Relaxed structures from a DFT study of Al at the Σ3 (112)[1-10] symmetric tilt grain boundary in fcc Ir

They can include metastable forms and reference structures, such as a clean host or a free molecule. Learned potentials proposed many of the starting structures, and made any amorphous part.

A bicrystal and its third vector (AlIr127), relaxed in r2SCAN:
128
Lattice="5.4376 6.6597 0.0007 -5.4376 6.6597 0.0006 0 0.0025 25.5513" pbc="T T T"
Ir -0.681 1.607 0.54
Ir -3.4 8.265 0.541
Ir -0.681 8.262 0.54
Ir 2.037 8.265 0.54
Ir -4.761 6.097 1.374
Ir -2.043 6.097 1.373
Ir 0.68 6.097 1.374
Ir 3.398 6.097 1.374
Ir -0.682 3.861 2.015
Ir 2.037 3.86 2.011
Ir -0.682 10.52 2.007
Ir 2.037 10.519 2.011
Ir 0.678 1.663 2.842
Ir -2.04 8.321 2.841
Ir 0.677 8.321 2.841
Ir 3.397 8.322 2.842
Ir -3.402 6.098 3.696
Ir -0.682 6.094 3.693
Ir 2.039 6.098 3.697
Ir 4.756 6.091 3.699
Ir -2.046 3.88 4.399
Ir 0.682 3.88 4.4
Ir -2.039 10.536 4.392
Ir 0.676 10.536 4.392
Ir -0.682 1.666 5.215
Ir -3.401 8.323 5.215
Ir -0.682 8.328 5.224
Ir 2.037 8.323 5.214
Ir -4.761 6.107 6.038
Ir -2.043 6.113 6.031
Ir 0.679 6.113 6.032
Ir 3.398 6.107 6.038
Ir 2.032 3.877 6.736
Ir 2.041 10.536 6.736
Ir -0.682 3.887 6.751
Ir -0.682 10.539 6.761
Ir 0.68 1.662 7.563
Ir -2.038 8.326 7.564
Ir 0.674 8.326 7.564
Ir 3.394 8.321 7.563
Ir -3.403 6.109 8.393
Ir -0.682 6.097 8.38
Ir 2.039 6.109 8.394
Ir 4.756 6.094 8.403
Ir -2.044 3.892 9.076
Ir 0.68 3.892 9.077
Ir -2.041 10.548 9.123
Ir 0.677 10.548 9.123
Ir -0.682 1.658 9.939
Ir -3.392 8.332 9.936
Ir -0.682 8.318 9.916
Ir 2.027 8.332 9.935
Ir -4.765 6.13 10.757
Ir -2.04 6.133 10.77
Ir 0.675 6.133 10.771
Ir 3.401 6.13 10.757
Ir -0.682 3.897 11.407
Ir 1.996 3.879 11.407
Al -0.682 10.52 11.434
Ir 2.077 10.539 11.407
Ir 0.675 1.722 12.242
Ir -2.053 8.404 12.217
Ir 0.689 8.404 12.217
Ir 3.398 8.381 12.242
Ir -2.054 5.069 13.313
Ir 0.69 5.069 13.314
Ir 3.411 5.058 13.294
Ir 0.663 11.717 13.294
Ir -0.682 7.237 14.126
Ir 4.756 7.209 14.143
Ir -3.392 7.232 14.151
Ir 2.028 7.232 14.15
Ir -2.04 2.81 14.778
Ir 0.676 2.81 14.778
Ir -2.041 9.458 14.782
Ir 0.677 9.458 14.782
Ir -3.397 5.002 15.612
Ir -0.682 5.005 15.606
Ir 2.033 5.002 15.613
Ir -0.682 11.653 15.595
Ir -4.757 7.227 16.464
Ir -2.04 7.232 16.471
Ir 0.676 7.232 16.471
Ir 3.394 7.227 16.463
Ir -0.682 2.786 17.157
Ir 2.038 2.786 17.162
Ir -0.682 9.448 17.16
Ir 2.036 9.445 17.162
Ir -2.044 4.998 17.976
Ir 0.681 4.998 17.977
Ir 3.398 4.998 17.984
Ir 0.676 11.657 17.984
Ir -3.401 7.213 18.807
Ir -0.682 7.212 18.808
Ir 2.038 7.213 18.806
Ir 4.756 7.214 18.8
Ir -2.04 2.788 19.514
Ir 0.676 2.788 19.515
Ir -2.041 9.447 19.515
Ir 0.678 9.447 19.515
Ir -3.399 5.003 20.332
Ir -0.682 5.003 20.328
Ir 2.036 5.003 20.333
Ir -0.682 11.664 20.333
Ir -4.759 7.214 21.158
Ir -2.041 7.214 21.159
Ir 0.678 7.214 21.159
Ir 3.396 7.214 21.157
Ir -0.682 2.773 21.851
Ir 2.037 2.773 21.852
Ir -0.682 9.432 21.852
Ir 2.037 9.432 21.852
Ir -2.042 4.998 22.709
Ir 0.679 4.997 22.71
Ir 3.397 5 22.708
Ir 0.678 11.66 22.708
Ir -3.401 7.197 23.544
Ir -0.682 7.195 23.542
Ir 2.038 7.197 23.544
Ir 4.756 7.197 23.543
Ir -2.041 2.773 24.176
Ir 0.678 2.773 24.177
Ir -2.04 9.433 24.176
Ir 0.678 9.433 24.176
Ir -3.4 4.941 25.01
Ir -0.681 4.942 25.01
Ir 2.037 4.941 25.011
Ir -0.681 11.601 25.01

A bicrystal and its third vector (Ir128), relaxed in r2SCAN:
128
Lattice="5.4376 6.6597 0 -5.4376 6.6597 0 0 0 25.5686" pbc="T T T"
Ir -0.68 1.605 0.54
Ir -3.399 8.265 0.54
Ir -0.68 8.265 0.54
Ir 2.039 8.265 0.54
Ir -4.758 6.097 1.376
Ir -2.039 6.097 1.376
Ir 0.68 6.097 1.376
Ir 3.399 6.097 1.376
Ir -0.68 3.86 2.008
Ir 2.039 3.86 2.008
Ir -0.68 10.52 2.008
Ir 2.039 10.52 2.008
Ir 0.68 1.663 2.841
Ir -2.039 8.322 2.841
Ir 0.68 8.322 2.841
Ir 3.399 8.322 2.841
Ir -3.399 6.096 3.701
Ir -0.68 6.096 3.701
Ir 2.039 6.096 3.701
Ir 4.758 6.096 3.701
Ir -2.039 3.879 4.391
Ir 0.68 3.879 4.391
Ir -2.039 10.538 4.391
Ir 0.68 10.538 4.391
Ir -0.68 1.668 5.217
Ir -3.399 8.327 5.217
Ir -0.68 8.327 5.217
Ir 2.039 8.327 5.217
Ir -4.758 6.112 6.039
Ir -2.039 6.112 6.039
Ir 0.68 6.112 6.039
Ir 3.399 6.112 6.039
Ir -0.68 3.878 6.746
Ir 2.039 3.878 6.746
Ir -0.68 10.538 6.746
Ir 2.039 10.538 6.746
Ir 0.68 1.662 7.567
Ir -2.039 8.322 7.567
Ir 0.68 8.322 7.567
Ir 3.399 8.322 7.567
Ir -3.399 6.111 8.393
Ir -0.68 6.111 8.393
Ir 2.039 6.111 8.393
Ir 4.758 6.111 8.393
Ir -2.039 3.893 9.084
Ir 0.68 3.893 9.084
Ir -2.039 10.553 9.084
Ir 0.68 10.553 9.084
Ir -0.68 1.667 9.943
Ir -3.399 8.327 9.943
Ir -0.68 8.327 9.943
Ir 2.039 8.327 9.943
Ir -4.758 6.129 10.777
Ir -2.039 6.129 10.777
Ir 0.68 6.129 10.777
Ir 3.399 6.129 10.777
Ir -0.68 3.893 11.408
Ir 2.039 3.893 11.408
Ir -0.68 10.552 11.408
Ir 2.039 10.552 11.408
Ir 0.68 1.725 12.244
Ir -2.039 8.385 12.244
Ir 0.68 8.385 12.244
Ir 3.399 8.385 12.244
Ir -2.039 5.055 13.324
Ir 0.68 5.055 13.324
Ir 3.399 5.055 13.324
Ir 0.68 11.715 13.324
Ir -3.399 7.223 14.16
Ir -0.68 7.223 14.16
Ir 2.039 7.223 14.16
Ir 4.758 7.223 14.16
Ir -2.039 2.799 14.792
Ir 0.68 2.799 14.792
Ir -2.039 9.459 14.792
Ir 0.68 9.459 14.792
Ir -3.399 4.997 15.625
Ir -0.68 4.997 15.625
Ir 2.039 4.997 15.625
Ir -0.68 11.657 15.625
Ir -4.758 7.223 16.485
Ir -2.039 7.223 16.485
Ir 0.68 7.223 16.485
Ir 3.399 7.223 16.485
Ir -0.68 2.781 17.176
Ir 2.039 2.781 17.176
Ir -0.68 9.441 17.176
Ir 2.039 9.441 17.176
Ir -2.039 4.992 18.001
Ir 0.68 4.992 18.001
Ir 3.399 4.992 18.001
Ir 0.68 11.652 18.001
Ir -3.399 7.208 18.823
Ir -0.68 7.208 18.823
Ir 2.039 7.208 18.823
Ir 4.758 7.208 18.823
Ir -2.039 2.782 19.53
Ir 0.68 2.782 19.53
Ir -2.039 9.441 19.53
Ir 0.68 9.441 19.53
Ir -3.399 4.998 20.351
Ir -0.68 4.998 20.351
Ir 2.039 4.998 20.351
Ir -0.68 11.657 20.351
Ir -4.758 7.208 21.177
Ir -2.039 7.208 21.177
Ir 0.68 7.208 21.177
Ir 3.399 7.208 21.177
Ir -0.68 2.767 21.868
Ir 2.039 2.767 21.868
Ir -0.68 9.426 21.868
Ir 2.039 9.426 21.868
Ir -2.039 4.992 22.727
Ir 0.68 4.992 22.727
Ir 3.399 4.992 22.727
Ir 0.68 11.652 22.727
Ir -3.399 7.19 23.561
Ir -0.68 7.19 23.561
Ir 2.039 7.19 23.561
Ir 4.758 7.19 23.561
Ir -2.039 2.767 24.193
Ir 0.68 2.767 24.193
Ir -2.039 9.427 24.193
Ir 0.68 9.427 24.193
Ir -3.399 4.935 25.028
Ir -0.68 4.935 25.028
Ir 2.039 4.935 25.028
Ir -0.68 11.594 25.028

A bicrystal and its third vector (AlIr63), relaxed in r2SCAN:
64
Lattice="5.4376 0 -0.0001 2.7188 6.6597 0.0035 -0.0004 0.0137 25.5362" pbc="T T T"
Ir 2.04 1.609 0.544
Ir 4.758 1.608 0.542
Ir 3.398 6.1 1.374
Ir 6.118 6.1 1.374
Ir 2.039 3.863 2.015
Ir 4.758 3.863 2.017
Ir 0.68 1.664 2.845
Ir 3.398 1.664 2.845
Ir 4.758 6.099 3.697
Ir 7.477 6.095 3.694
Ir 3.403 3.88 4.402
Ir 6.113 3.88 4.402
Ir 2.039 1.667 5.223
Ir 4.758 1.665 5.217
Ir 3.396 6.111 6.033
Ir 6.12 6.111 6.033
Ir 4.758 3.888 6.74
Ir 2.039 3.881 6.753
Ir 3.401 1.668 7.564
Ir 6.115 1.668 7.564
Ir 4.758 6.095 8.396
Ir 7.477 6.095 8.396
Ir 3.39 3.89 9.114
Ir 6.126 3.89 9.113
Ir 2.04 1.662 9.917
Ir 4.758 1.674 9.944
Ir 3.393 6.128 10.752
Ir 6.123 6.129 10.752
Al 2.04 3.858 11.441
Ir 4.759 3.87 11.404
Ir 3.41 1.736 12.218
Ir 6.107 1.735 12.217
Ir 3.393 5.094 13.288
Ir 6.124 5.095 13.288
Ir 2.04 0.604 14.126
Ir 4.758 0.58 14.144
Ir 3.393 2.829 14.766
Ir 6.124 2.829 14.765
Ir 4.758 5.024 15.592
Ir 7.477 5.02 15.584
Ir 0.676 0.594 16.457
Ir 3.403 0.594 16.457
Ir 2.04 2.809 17.147
Ir 4.759 2.81 17.145
Ir 3.401 5.022 17.964
Ir 6.116 5.021 17.964
Ir 2.04 0.576 18.791
Ir 4.758 0.578 18.795
Ir 3.399 2.812 19.502
Ir 6.118 2.812 19.502
Ir 4.758 5.028 20.317
Ir 7.477 5.027 20.317
Ir 0.679 0.579 21.144
Ir 3.4 0.578 21.145
Ir 2.04 2.799 21.838
Ir 4.758 2.796 21.839
Ir 3.4 5.024 22.695
Ir 6.117 5.024 22.695
Ir 2.04 0.561 23.53
Ir 4.759 0.562 23.528
Ir 3.397 2.798 24.164
Ir 6.119 2.798 24.164
Ir 2.039 4.967 24.996
Ir 4.758 4.966 24.997

A bicrystal and its third vector (Ir64), relaxed in r2SCAN:
64
Lattice="5.4376 0 0 2.7188 6.6597 0 0 0 25.5687" pbc="T T T"
Ir 2.039 1.605 0.54
Ir 4.758 1.605 0.54
Ir 3.399 6.097 1.376
Ir 6.117 6.097 1.376
Ir 2.039 3.86 2.008
Ir 4.758 3.86 2.008
Ir 0.68 1.663 2.841
Ir 3.399 1.663 2.841
Ir 4.758 6.096 3.701
Ir 7.477 6.096 3.701
Ir 3.399 3.879 4.392
Ir 6.117 3.879 4.392
Ir 2.039 1.668 5.217
Ir 4.758 1.668 5.217
Ir 3.399 6.112 6.039
Ir 6.117 6.112 6.039
Ir 2.039 3.878 6.746
Ir 4.758 3.878 6.746
Ir 0.68 1.662 7.567
Ir 3.399 1.662 7.567
Ir 4.758 6.111 8.393
Ir 7.477 6.111 8.393
Ir 3.399 3.893 9.084
Ir 6.117 3.893 9.084
Ir 2.039 1.667 9.943
Ir 4.758 1.667 9.943
Ir 3.399 6.129 10.777
Ir 6.117 6.129 10.777
Ir 2.039 3.893 11.408
Ir 4.758 3.893 11.408
Ir 3.399 1.725 12.244
Ir 6.117 1.725 12.244
Ir 3.399 5.055 13.324
Ir 6.117 5.055 13.324
Ir 2.039 0.563 14.16
Ir 4.758 0.563 14.16
Ir 3.399 2.799 14.792
Ir 6.117 2.799 14.792
Ir 4.758 4.997 15.626
Ir 7.477 4.997 15.626
Ir 0.68 0.563 16.485
Ir 3.399 0.563 16.485
Ir 2.039 2.781 17.176
Ir 4.758 2.781 17.176
Ir 3.399 4.992 18.001
Ir 6.117 4.992 18.001
Ir 2.039 0.548 18.823
Ir 4.758 0.548 18.823
Ir 3.399 2.782 19.53
Ir 6.117 2.782 19.53
Ir 4.758 4.998 20.352
Ir 7.477 4.998 20.352
Ir 0.68 0.549 21.177
Ir 3.399 0.549 21.177
Ir 2.039 2.767 21.868
Ir 4.758 2.767 21.868
Ir 3.399 4.993 22.727
Ir 6.117 4.993 22.727
Ir 2.039 0.531 23.561
Ir 4.758 0.531 23.561
Ir 3.399 2.767 24.193
Ir 6.117 2.767 24.193
Ir 2.039 4.935 25.029
Ir 4.758 4.935 25.029

A bicrystal and its third vector (AlIr31), relaxed in r2SCAN:
32
Lattice="2.7188 0 0 0 6.6597 0.0013 0.0002 0.005 25.4963" pbc="T T T"
Ir 2.037 1.607 0.544
Ir 0.678 6.098 1.376
Ir 2.037 3.86 2.023
Ir 0.678 1.663 2.844
Ir 2.037 6.093 3.695
Ir 0.678 3.875 4.411
Ir 2.037 1.658 5.218
Ir 0.678 6.106 6.03
Ir 2.037 3.885 6.748
Ir 0.678 1.674 7.559
Ir 2.037 6.081 8.4
Ir 0.678 3.881 9.146
Ir 2.037 1.641 9.908
Ir 0.678 6.119 10.751
Al 2.037 3.879 11.416
Ir 0.678 1.787 12.183
Ir 0.678 5.072 13.246
Ir 2.037 0.581 14.085
Ir 0.678 2.801 14.75
Ir 2.037 5.003 15.548
Ir 0.678 0.579 16.412
Ir 2.037 2.795 17.118
Ir 0.678 5.008 17.921
Ir 2.037 0.564 18.75
Ir 0.678 2.797 19.471
Ir 2.037 5.015 20.275
Ir 0.678 0.566 21.104
Ir 2.037 2.786 21.805
Ir 0.678 5.012 22.655
Ir 2.037 0.549 23.49
Ir 0.678 2.787 24.13
Ir 2.037 4.956 24.958

A bicrystal and its third vector (Ir32), relaxed in r2SCAN:
{"group": "Pnma", "cell": {"a": 6.66, "b": 2.719, "c": 25.569}, "sites": [["Ir", "4c", 0.0003, 0.75, 0.3611], ["Ir", "4c", 0.0004, 0.75, 0.546], ["Ir", "4c", 0.009, 0.25, 0.2711], ["Ir", "4c", 0.1654, 0.75, 0.8947], ["Ir", "4c", 0.1655, 0.25, 0.8038], ["Ir", "4c", 0.1676, 0.75, 0.0782], ["Ir", "4c", 0.1677, 0.25, 0.9862], ["Ir", "4c", 0.1703, 0.25, 0.1715]]}
